Relaxed surfaces of Ag5Ba2LaSe6 (C2/m)

Miller indices refer to the conventional cell with roughly a = 14.7 Å, b = 4.5 Å, c = 11.7 Å, beta = 93.8°. A slab's termination, or an adsorbate's site, needn't be the most stable one. Unless it was free, the lattice is the bulk crystal's, which may come from another functional.

A (31-1) slab (20 Ag, 8 Ba, 4 La and 24 Se atoms), relaxed in r2SCAN+rVV10:
56
Lattice="9.7584 0 0 -3.4335 11.8217 0 0 0 27.713" pbc="T T F"
Se 4.557 10.456 7.872
Se 7.051 3.073 8.915
Se -0.855 8.66 8.984
Ag 9.552 0.122 9.146
Ag -0.158 2.955 9.098
Se 1.128 5.246 9.083
Ba 3.923 3.57 9.165
La 8.016 5.919 9.229
Ba 2.419 8.443 9.227
Ag 6.761 0.461 9.263
Se 5.091 6.554 9.321
Ag 6.22 9.058 9.449
Ag -0.977 11.08 9.458
Se 1.665 1.481 10.308
Se 1.584 11.2 10.997
Ag 6.938 3.562 11.547
Ag 0.002 0.346 12.118
Ag 6.821 0.743 12.17
Se 7.995 6.014 12.164
Se 5.81 9.588 12.203
Se 4.329 3.779 12.345
Ba 1.056 4.17 12.271
La 5.047 6.711 12.29
Se 2.097 7.344 12.396
Ba -0.68 9.186 12.363
Ag 3.943 1.192 12.638
Ag 3.194 9.767 12.766
Se 8.41 2.229 13.475
Se 2.109 0.109 14.238
Ag 3.892 4.393 14.947
Ag 6.576 1.146 15.075
Se 4.989 6.816 15.317
Ba 7.766 4.974 15.35
La 2.039 7.449 15.423
Ba 6.03 9.99 15.442
Se 2.757 10.381 15.368
Ag 3.698 1.595 15.543
Se 1.276 4.572 15.51
Se -0.909 8.146 15.55
Ag 0.758 1.992 15.595
Ag 0.148 10.598 16.166
Se 5.501 2.96 16.716
Se 8.854 0.858 17.405
Ag 8.062 3.08 18.255
Ag 0.866 5.102 18.264
Ag 3.758 1.877 18.45
Se 1.994 7.606 18.392
Ba 4.667 5.717 18.486
La -0.93 8.241 18.484
Ba 3.163 10.59 18.548
Ag 0.967 2.216 18.567
Se 5.958 8.914 18.63
Ag -2.515 11.204 18.615
Se 7.941 5.5 18.729
Se 0.034 11.087 18.798
Se 2.528 3.704 19.841

A (10-1) slab (15 Ag, 6 Ba, 3 La and 18 Se atoms), relaxed in r2SCAN+rVV10:
42
Lattice="4.4172 0 0 0 17.8991 0 0 0 29.9892" pbc="T T F"
Ag 0 2.165 8.308
Se 0 4.753 8.845
Se 2.209 0.896 8.865
Ag 0 13.653 9.507
Se 2.209 14.807 9.686
La 2.209 3.502 10.377
Ba 0 7.526 10.445
Ag 2.209 12.344 10.528
Ba 0 17.269 10.687
Se 2.209 9.87 10.752
Ag 0 11.057 11.884
Se 0 2.277 12.191
Se 2.209 5.993 12.152
Ag 2.209 14.468 12.453
Ag 0 4.788 13.003
Se 2.209 16.995 13.268
Ag 2.209 8.268 13.423
Se 0 13.252 13.419
Se 0 9.387 14.291
Ba 2.209 2.145 14.668
Ag 0 6.903 14.995
La 0 15.852 14.995
Ba 2.209 11.661 15.321
Se 0 4.419 15.698
Se 0 0.553 16.57
Ag 2.209 5.537 16.566
Se 2.209 14.71 16.721
Ag 0 9.018 16.986
Ag 2.209 17.237 17.537
Se 2.209 7.813 17.837
Se 0 11.528 17.798
Ag 0 2.749 18.105
Se 2.209 3.936 19.238
Ba 0 14.436 19.303
Ag 2.209 1.462 19.461
Ba 0 6.28 19.544
La 2.209 10.304 19.612
Se 2.209 16.897 20.303
Ag 0 0.153 20.482
Se 0 9.053 21.144
Se 2.209 12.909 21.125
Ag 0 11.64 21.681

A (20-3) slab (15 Ag, 6 Ba, 3 La and 18 Se atoms), relaxed in r2SCAN+rVV10 with the first 21 atoms held:
42
Lattice="4.4172 0 0 2.2086 23.8437 0 0 0 28.397" pbc="T T F"
Se 4.417 11.539 12.341
Se 4.417 18.605 12.341
Se 4.417 7.528 12.466
Ag 4.417 5.004 12.595
Se 4.417 2.48 12.725
Se 2.209 15.247 12.85
Se 2.209 22.313 12.85
Ag 4.417 20.985 13.601
Ag 2.209 3.49 13.843
Ba 2.209 9.598 13.823
La 4.417 13.786 14.319
Ag 4.417 0.238 14.796
Ba 2.209 17.974 14.816
Ag 4.417 6.587 15.037
Se 2.209 5.259 15.789
Se 2.209 12.325 15.789
Se 2.209 1.249 15.914
Ag 4.417 22.568 16.043
Se 4.417 20.044 16.173
Se 4.417 8.967 16.298
Se 4.417 16.033 16.298
Ag 4.417 12.739 8.512
Ag 4.417 19.233 8.475
Se 2.209 8.905 8.693
Se 2.209 17.882 8.795
Se 2.209 13.883 8.98
Ag 2.209 11.301 9.233
Se 4.417 21.682 9.523
Ag 4.417 9.689 10.042
Ba 4.417 16.007 10.332
La 2.209 20.126 10.748
Ag 2.209 7.81 10.971
Ba 2.209 0.341 11.564
Ag 2.209 12.896 11.588
Ag 2.209 14.794 16.668
Ag 2.209 21.092 16.768
Ba 4.417 3.404 17.019
La 2.209 7.423 17.85
Ba 4.417 11.445 18.098
Se 4.417 5.951 19.166
Se 2.209 9.828 19.775
Ag 4.417 8.428 20.091

A (100) slab (20 Ag, 8 Ba, 4 La and 24 Se atoms), relaxed in r2SCAN+rVV10:
56
Lattice="8.8344 0 0 0 11.4905 0 0 0 30.1563" pbc="T T F"
Ba 8.8 2.592 8.556
Ba 2.199 8.107 8.554
Se 2.155 0.27 8.978
Se 6.519 0.552 9.179
Se 2.152 4.851 9.446
Se 6.711 4.774 9.554
Ag 8.679 10.698 9.681
Ag 4.395 10.76 9.953
Se 4.478 8.209 10.49
Se 8.787 8.241 10.536
Ag 2.378 2.527 10.94
Ag 6.51 2.593 11.057
La 4.457 5.384 11.396
La 8.819 5.46 11.534
Ag 2.039 11.178 11.504
Ag 6.673 11.232 11.612
Ag 2.231 8.241 11.969
Ag 6.616 8.293 12.059
Se 0.071 2.569 12.446
Se 4.397 2.627 12.632
Ag 4.366 0.086 13.304
Ag 8.817 0.16 13.498
Se 2.253 6.042 13.48
Se 6.593 6.045 13.489
Se 2.19 10.167 13.868
Se 6.605 10.201 13.935
Ba 2.205 3.112 15.025
Ba 6.647 3.096 15.007
Ba 0.004 8.009 15.131
Ba 4.396 8.025 15.149
Se 4.438 0.921 16.221
Se 0.018 0.954 16.289
Se 4.45 5.077 16.667
Se 8.79 5.079 16.676
Ag 2.226 10.961 16.658
Ag 6.677 11.036 16.853
Se 6.646 8.495 17.524
Se 2.137 8.552 17.711
Ag 4.427 2.829 18.097
Ag 8.812 2.88 18.187
Ag 4.37 11.38 18.544
La 2.224 5.662 18.622
Ag 0.169 11.435 18.652
La 6.586 5.738 18.76
Ag 4.533 8.529 19.099
Ag 8.665 8.595 19.217
Se 2.256 2.88 19.62
Se 6.565 2.913 19.666
Ag 6.648 0.362 20.203
Ag 2.364 0.424 20.475
Se 4.332 6.347 20.602
Se 0.057 6.271 20.71
Se 4.524 10.569 20.977
Se 0.053 10.851 21.178
Ba 0.009 3.014 21.603
Ba 2.243 8.53 21.6
